Relaxed point defects in SbRb (P21/c)

Each is one defect in a periodic cell, named by the atoms that it adds and removes. Nearby atoms may have rearranged, and its site needn't be the most stable one. Unless it was free, the lattice is the bulk crystal's, which may come from another functional.

Sb in place of one Rb atom (Rb23Sb25, charge -4), relaxed in r2SCAN+rVV10:
48
Lattice="-7.3542 7.1413 -0.0683 -1.592 0 -12.6215 -7.3542 -14.2826 -0.0683" pbc="T T T"
Rb -7.392 -2.57 -12.377
Rb -7.3 -9.528 -12.197
Rb -7.14 4.506 -12.229
Sb -7.761 0.825 -11.459
Sb -14.524 -5.924 -11.202
Sb -7.225 -5.97 -10.935
Rb -11.368 -0.645 -10.672
Rb -11.312 -7.83 -10.5
Rb -4.375 -0.471 -10.518
Sb -12.46 -4.344 -10.009
Sb -5.176 -4.202 -9.919
Sb -4.897 3.083 -9.589
Sb -8.353 6.381 -9.401
Sb -8.198 -0.785 -9.114
Sb -8.142 -8.181 -8.956
Rb -9.166 2.791 -8.649
Rb -9.221 -4.348 -8.421
Sb -9.957 -11.032 -7.966
Sb -13.209 -2.36 -8.028
Sb -6.327 5.046 -7.979
Sb -6.085 -2.336 -7.909
Rb -14.294 -5.691 -7.078
Rb -6.03 -5.982 -6.825
Rb -6.066 1.325 -6.771
Rb -10.646 -8.025 -6.055
Rb -2.781 -1.115 -6.051
Rb -10.12 -1.216 -6.03
Sb -10.239 -11.751 -5.122
Sb -10.144 -4.708 -4.77
Sb -10.067 2.342 -4.815
Rb -7.105 -10.035 -4.366
Rb -6.907 -2.856 -4.257
Rb -6.911 4.318 -4.281
Sb -8.078 -6.38 -3.709
Sb -8.046 0.688 -3.639
Sb -8.209 -13.662 -3.498
Sb -10.981 -9.91 -2.865
Sb -3.601 -2.876 -2.751
Sb -11.099 -2.83 -2.829
Rb -12.191 -6.457 -2.236
Rb -4.552 0.712 -2.248
Rb -4.79 -6.439 -2.1
Sb -8.914 -8.298 -1.697
Sb -8.992 -1.25 -1.68
Sb -1.472 -1.412 -1.459
Rb -8.96 -4.812 -0.476
Rb -9.032 2.299 -0.425
Rb -8.876 -11.889 -0.349

Sb in place of one Rb atom (Rb23Sb25, charge +1, atomic moments summing to 0.4 μB), loosely relaxed in r2SCAN+rVV10:
48
Lattice="-7.3542 7.1413 -0.0683 -1.592 0 -12.6215 -7.3542 -14.2826 -0.0683" pbc="T T T"
Rb -7.305 -2.261 -12.328
Rb -7.452 4.737 -12.335
Sb -7.068 -9.873 -12.018
Sb -14.751 -5.904 -11.12
Sb -7.227 -5.804 -11.12
Sb -7.342 1.231 -11.045
Rb -11.55 -7.857 -10.76
Rb -11.483 -0.622 -10.726
Rb -4.106 -0.647 -10.549
Sb -12.69 -4.154 -10.219
Sb -5.258 2.846 -9.969
Sb -5.246 -4.212 -9.917
Sb -8.043 -8.194 -9.658
Sb -8.209 -0.662 -9.064
Sb -8.13 6.415 -9.003
Rb -9.311 -4.215 -8.559
Rb -9.374 -11.455 -8.407
Rb -9.302 2.862 -8.41
Sb -6.111 -9.506 -7.995
Sb -6.073 4.759 -7.987
Sb -6.18 -2.335 -7.949
Rb -6.04 -5.936 -6.771
Rb -13.495 -5.915 -6.726
Rb -6.064 1.203 -6.695
Rb -10.218 -8.382 -6.063
Rb -10.209 -1.205 -5.964
Rb -2.925 -1.22 -5.896
Sb -10.16 -11.882 -4.75
Sb -10.267 -4.76 -4.789
Sb -10.186 2.35 -4.72
Rb -6.991 -2.897 -4.289
Rb -7.024 4.275 -4.257
Rb -6.973 -10.027 -4.157
Sb -8.157 -6.424 -3.796
Sb -8.119 0.683 -3.674
Sb -8.155 -13.583 -3.643
Sb -11.053 -9.965 -2.79
Sb -11.025 -2.88 -2.688
Sb -3.739 -2.887 -2.695
Rb -4.899 -6.622 -2.069
Rb -12.238 -6.398 -2.144
Rb -4.786 0.747 -2.098
Sb -9.029 -8.239 -1.76
Sb -8.925 -1.221 -1.689
Sb -1.693 -1.207 -1.614
Rb -8.769 -11.718 -0.465
Rb -8.755 -4.757 -0.535
Rb -9.04 2.334 -0.463

Sb in place of one Rb atom (Rb23Sb25, charge -1, atomic moments summing to 0.4 μB), relaxed in r2SCAN+rVV10:
48
Lattice="-7.3542 7.1413 -0.0683 -1.592 0 -12.6215 -7.3542 -14.2826 -0.0683" pbc="T T T"
Sb -8.389 -8.752 -12.324
Rb -7.244 -2.221 -12.306
Rb -7.413 4.755 -12.321
Sb -14.689 -6.006 -11.061
Sb -7.053 -5.683 -11.149
Sb -7.33 1.246 -11.078
Rb -11.776 -0.973 -10.92
Rb -11.603 -7.872 -10.611
Rb -4.077 -0.586 -10.491
Sb -12.674 -4.335 -9.968
Sb -5.281 2.865 -9.953
Sb -5.14 -4.045 -9.812
Sb -8.114 -7.799 -9.489
Sb -8.314 -0.631 -9.128
Sb -8.139 6.383 -8.999
Rb -9.315 -11.375 -8.593
Rb -9.296 -4.242 -8.585
Rb -9.239 2.868 -8.406
Sb -6.239 -9.508 -8.017
Sb -6.246 -2.192 -7.912
Sb -6.08 4.732 -7.902
Rb -6.041 -5.927 -6.843
Rb -13.456 -5.94 -6.731
Rb -6.051 1.247 -6.716
Rb -10.104 -8.413 -6.099
Rb -10.199 -1.24 -6.017
Rb -2.916 -1.232 -5.912
Sb -10.102 -4.815 -4.85
Sb -10.087 -11.954 -4.798
Sb -10.154 2.336 -4.747
Rb -6.935 -2.924 -4.303
Rb -6.999 4.269 -4.235
Rb -6.92 -10.046 -4.119
Sb -8.055 -6.463 -3.752
Sb -8.059 0.709 -3.695
Sb -8.106 -13.636 -3.601
Sb -11.001 -10.061 -2.83
Sb -10.909 -2.956 -2.783
Sb -3.692 -2.934 -2.685
Rb -4.779 -6.63 -2.114
Rb -12.121 -6.376 -2.123
Rb -4.759 0.719 -2.101
Sb -8.852 -1.26 -1.772
Sb -9.014 -8.258 -1.645
Sb -1.676 -1.249 -1.563
Rb -8.733 -11.828 -0.389
Rb -8.756 -4.826 -0.401
Rb -9.033 2.265 -0.368

Sb in place of one Rb atom (Rb23Sb25, charge -3, atomic moments summing to 0.5 μB), relaxed in r2SCAN+rVV10:
48
Lattice="-7.3542 7.1413 -0.0683 -1.592 0 -12.6215 -7.3542 -14.2826 -0.0683" pbc="T T T"
Rb -7.431 -2.557 -12.37
Rb -7.364 -9.537 -12.158
Rb -6.988 4.419 -12.13
Sb -7.744 0.849 -11.424
Sb -14.503 -5.961 -11.208
Sb -7.273 -5.983 -10.96
Rb -11.359 -0.633 -10.682
Rb -4.365 -0.474 -10.551
Rb -11.312 -7.801 -10.474
Sb -12.485 -4.295 -10.038
Sb -5.226 -4.224 -9.95
Sb -4.678 3.037 -9.472
Sb -8.301 6.345 -9.404
Sb -8.188 -0.77 -9.097
Sb -8.119 -8.042 -8.932
Rb -9.187 2.801 -8.651
Rb -9.237 -4.307 -8.415
Sb -13.21 -2.314 -8.06
Sb -6.275 4.98 -7.972
Sb -9.749 -10.947 -7.923
Sb -6.092 -2.355 -7.928
Rb -14.155 -5.73 -7.103
Rb -6.008 -5.943 -6.78
Rb -6.071 1.286 -6.733
Rb -2.79 -1.161 -6.127
Rb -10.624 -8.056 -6.023
Rb -10.161 -1.22 -6.036
Sb -10.188 -11.835 -4.998
Sb -10.19 -4.718 -4.755
Sb -10.096 2.352 -4.833
Rb -7.088 -9.976 -4.436
Rb -6.978 -2.851 -4.283
Rb -6.969 4.311 -4.277
Sb -8.125 -6.394 -3.692
Sb -8.097 0.684 -3.657
Sb -8.192 -13.624 -3.647
Sb -11.004 -9.971 -2.846
Sb -3.653 -2.863 -2.801
Sb -11.12 -2.827 -2.812
Rb -12.218 -6.496 -2.225
Rb -4.699 0.69 -2.21
Rb -4.804 -6.447 -2.099
Sb -8.94 -8.345 -1.702
Sb -9.005 -1.236 -1.679
Sb -1.591 -1.3 -1.562
Rb -9.005 -4.824 -0.484
Rb -8.991 2.384 -0.451
Rb -8.85 -11.92 -0.366

One Rb vacancy (Rb47Sb48, charge -1), relaxed in r2SCAN+rVV10:
95
Lattice="0 14.2826 0 -1.592 7.1413 -12.6215 -22.0627 0 -0.205" pbc="T T T"
Rb -14.727 11.93 -12.401
Rb -22.061 19.046 -12.432
Rb -14.729 19.066 -12.391
Rb -7.326 11.931 -12.325
Rb -7.338 19.071 -12.312
Sb -21.989 8.3 -11.173
Sb -22.035 15.502 -11.18
Sb -14.639 15.525 -11.158
Sb -14.639 8.376 -11.141
Sb -7.318 8.352 -11.061
Sb -7.284 15.497 -11.067
Rb -19.096 13.398 -10.881
Rb -18.855 6.407 -10.676
Rb -11.494 6.462 -10.634
Rb -4.094 6.485 -10.574
Rb -11.492 13.601 -10.634
Rb -4.053 13.579 -10.602
Sb -19.977 17.134 -10.064
Sb -19.984 9.94 -10.029
Sb -12.614 10.047 -10.013
Sb -5.246 9.999 -9.986
Sb -12.597 17.163 -10.014
Sb -5.241 17.155 -9.952
Sb -22.873 6.401 -9.199
Sb -15.53 6.464 -9.174
Sb -22.861 13.575 -9.225
Sb -15.611 13.618 -9.227
Sb -8.19 6.444 -9.088
Sb -8.171 13.581 -9.104
Rb -16.686 17.167 -8.567
Rb -16.697 10.024 -8.544
Rb -9.292 10.021 -8.481
Rb -1.906 10.037 -8.473
Rb -9.287 17.149 -8.482
Rb -1.928 17.153 -8.387
Sb -20.824 4.759 -8.059
Sb -13.498 4.798 -8.056
Sb -20.848 11.897 -8.085
Sb -13.569 11.966 -8.075
Sb -6.137 4.786 -7.99
Sb -6.118 11.92 -8.013
Rb -20.765 15.478 -6.863
Rb -20.787 8.332 -6.844
Rb -13.432 8.385 -6.825
Rb -6.06 8.355 -6.75
Rb -13.482 15.5 -6.821
Rb -6.051 15.483 -6.737
Rb -17.582 5.919 -6.095
Rb -17.604 13.044 -6.099
Rb -10.239 5.917 -6.033
Rb -2.867 5.917 -5.966
Rb -10.248 13.067 -6.041
Rb -2.837 13.079 -5.98
Sb -17.488 16.613 -4.869
Sb -17.551 9.461 -4.823
Sb -10.159 9.489 -4.796
Sb -2.849 9.543 -4.759
Sb -10.151 16.619 -4.79
Sb -2.795 16.633 -4.72
Rb -14.349 4.232 -4.383
Rb -21.69 4.268 -4.369
Rb -21.717 11.4 -4.416
Rb -14.386 11.389 -4.361
Rb -7.001 4.253 -4.295
Rb -6.987 11.402 -4.3
Sb -15.448 7.839 -3.775
Sb -8.123 7.829 -3.674
Sb -15.462 14.942 -3.732
Sb -8.108 14.962 -3.665
Sb -0.82 7.875 -3.638
Sb -0.757 14.985 -3.577
Sb -18.352 4.23 -2.882
Sb -18.415 11.371 -2.853
Sb -11.049 4.252 -2.827
Sb -3.704 4.263 -2.762
Sb -11.059 11.397 -2.829
Sb -3.698 11.441 -2.753
Rb -19.626 7.623 -2.153
Rb -12.182 7.822 -2.214
Rb -4.821 7.862 -2.154
Rb -19.506 14.991 -2.24
Rb -12.178 14.967 -2.204
Rb -4.756 15.018 -2.091
Sb -16.287 5.902 -1.825
Sb -16.366 13.04 -1.756
Sb -9.014 5.916 -1.707
Sb -1.703 5.985 -1.682
Sb -9.018 13.052 -1.705
Sb -1.647 13.085 -1.611
Rb -16.349 2.337 -0.493
Rb -8.951 2.351 -0.45
Rb -16.345 9.434 -0.51
Rb -8.949 9.492 -0.456
Rb -1.229 2.612 -0.356
Rb -1.584 9.521 -0.389
